Relaxed surfaces of AlNLa3 (Pm-3m)

Miller indices refer to the conventional cell with roughly a = 5.1 Å. A slab's termination, or an adsorbate's site, needn't be the most stable one. Unless it was free, the lattice is the bulk crystal's, which may come from another functional.

A (100) slab with La2N beyond the crystal's formula (Al2La8N3), relaxed in r2SCAN:
13
Lattice="5.0965 0 0 0 5.0965 0 0 0 25.833" pbc="T T F"
La 2.548 0 7.766
La 0 2.548 7.766
N 2.548 2.548 7.906
Al 0 0 10.274
La 2.548 2.548 10.375
La 2.548 0 12.917
La 0 2.548 12.917
N 2.548 2.548 12.917
La 2.548 2.548 15.458
Al 0 0 15.559
N 2.548 2.548 17.927
La 2.548 0 18.067
La 0 2.548 18.067

A (100) slab with AlLa beyond the crystal's formula (Al3La7N2), relaxed in r2SCAN:
12
Lattice="5.0965 0 0 0 5.0965 0 0 0 25.833" pbc="T T F"
La 2.548 2.548 7.914
Al 0 0 8.303
N 2.548 2.548 10.238
La 2.548 0 10.41
La 0 2.548 10.41
Al 0 0 12.917
La 2.548 2.548 12.917
La 2.548 0 15.423
La 0 2.548 15.423
N 2.548 2.548 15.595
Al 0 0 17.53
La 2.548 2.548 17.919

A (100) slab with La2 beyond the crystal's formula (Al4La14N4), relaxed in r2SCAN:
22
Lattice="7.2076 0 0 0 7.2076 0 0 0 25.833" pbc="T T F"
La 3.604 0 7.965
La 0 3.604 7.965
Al 3.604 3.604 8.281
N 3.604 0 10.21
N 0 3.604 10.21
La 1.845 1.845 10.48
La 5.363 1.845 10.48
La 1.845 5.363 10.48
La 5.363 5.363 10.48
Al 0 0 12.917
La 3.604 0 12.917
La 0 3.604 12.917
Al 3.604 3.604 12.917
La 1.845 1.845 15.353
La 5.363 1.845 15.353
La 1.845 5.363 15.353
La 5.363 5.363 15.353
N 3.604 0 15.623
N 0 3.604 15.623
Al 3.604 3.604 17.552
La 3.604 0 17.868
La 0 3.604 17.868

A (100) slab with La4 beyond the crystal's formula (Al4La16N4), relaxed in r2SCAN:
24
Lattice="5.0965 0 0 0 10.193 0 0 0 25.833" pbc="T T F"
La 2.548 0.223 7.651
La 2.548 4.874 7.651
N 2.548 2.548 7.921
La 0 2.548 8.101
La 0 7.645 8.216
Al 0 0.027 10.305
Al 0 5.07 10.305
La 2.548 7.645 10.331
La 2.548 2.548 10.498
La 0 7.645 12.847
N 2.548 7.645 12.815
La 2.548 0 12.917
La 2.548 5.097 12.917
La 0 2.548 12.986
N 2.548 2.548 13.018
La 2.548 7.645 15.335
La 2.548 2.548 15.502
Al 0 5.123 15.528
Al 0 10.166 15.528
La 0 2.548 17.617
La 0 7.645 17.732
N 2.548 7.645 17.912
La 2.548 5.319 18.182
La 2.548 9.97 18.182
